Relaxed surfaces of C3Ta2Hf2B2 (P-3m1)

Miller indices refer to the conventional cell with roughly a = 3.2 Å, c = 11.2 Å. A slab's termination, or an adsorbate's site, needn't be the most stable one. Unless it was free, the lattice is the bulk crystal's, which may come from another functional.

A (01-13) slab (10 B, 15 C, 10 Hf and 10 Ta atoms), relaxed in r2SCAN:
45
Lattice="3.1734 0 0 -1.5867 14.012 0 0 0 24.586" pbc="T T F"
B 1.586 5.05 7.609
C 1.587 1.481 7.775
Hf 0 3.116 7.795
C 0.001 9.252 7.793
C 0 12.383 7.838
Hf 1.586 7.635 7.983
Ta 1.588 10.795 8.004
Ta 1.586 13.943 7.997
B 0 5.674 8.076
B -0.001 6.706 9.718
C 0 3.141 10.031
Hf 1.586 4.775 10.018
Ta 1.586 1.632 10.09
C 1.587 10.87 10.064
C 1.587 14 10.052
Hf 0 9.196 10.179
Ta 0.001 12.403 10.157
B 1.587 7.314 10.393
B 1.587 8.328 11.946
Hf -0.001 6.411 12.232
Ta 0 0.022 12.293
C 1.587 1.617 12.293
Ta 0 3.212 12.293
C 1.587 4.762 12.253
C 0 12.484 12.333
Hf 1.588 10.836 12.354
B 0 8.918 12.64
B 0 9.932 14.193
Ta 1.586 4.843 14.429
Hf 1.586 8.051 14.407
Ta 1.587 1.602 14.496
C 0 3.246 14.534
C -0.001 6.376 14.522
C 0 0.093 14.555
Hf 0 12.471 14.568
B 1.587 10.54 14.868
B 1.587 11.572 16.51
Ta 0 3.303 16.589
Ta -0.001 6.451 16.582
Hf 0 9.611 16.603
C 1.587 4.863 16.748
Hf 0 0.118 16.791
C 1.587 1.753 16.811
C 1.586 7.994 16.793
B 0.001 12.196 16.977

A (01-12) slab (10 B, 15 C, 10 Hf and 10 Ta atoms), relaxed in r2SCAN with the first 17 atoms held:
45
Lattice="3.1734 0 0 0 12.5926 0 0 0 27.2921" pbc="T T F"
Hf 1.587 4.711 11.511
B 0 6.663 11.582
B 1.587 7.129 12.374
Hf 0 9.081 12.445
C 1.587 10.714 12.672
Ta 0 12.203 12.967
C 1.587 1.2 13.214
Ta 0 2.789 13.462
C 1.587 4.278 13.757
Hf 0 5.91 13.984
B 1.587 7.863 14.055
B 0 8.329 14.847
Hf 1.587 10.281 14.918
C 0 11.913 15.144
Ta 1.587 0.81 15.44
C 0 2.399 15.687
Ta 1.587 3.988 15.934
Hf 0 6.822 7.59
C 1.587 8.336 7.669
Ta 0 9.858 8.16
C 1.587 11.405 8.24
Ta 0 0.3 8.687
C 1.587 1.886 8.724
Hf 0 3.423 9.04
B 1.587 5.461 9.097
B 0 5.928 9.863
Hf 1.587 7.834 10.003
C 0 9.519 10.19
Ta 1.587 11.02 10.542
C 0 12.586 10.739
Ta 1.587 1.582 11.035
C 0 3.091 11.252
C 0 5.478 16.251
Hf 1.587 7.133 16.423
B 0 9.045 16.548
B 1.587 9.51 17.333
Hf 0 11.575 17.462
C 1.587 0.567 17.672
Ta 0 2.098 17.753
C 1.587 3.572 18.2
Ta 0 5.126 18.3
C 1.587 6.589 18.793
Hf 0 8.13 18.853
B 1.587 10.195 19.091
B 0 10.376 19.536
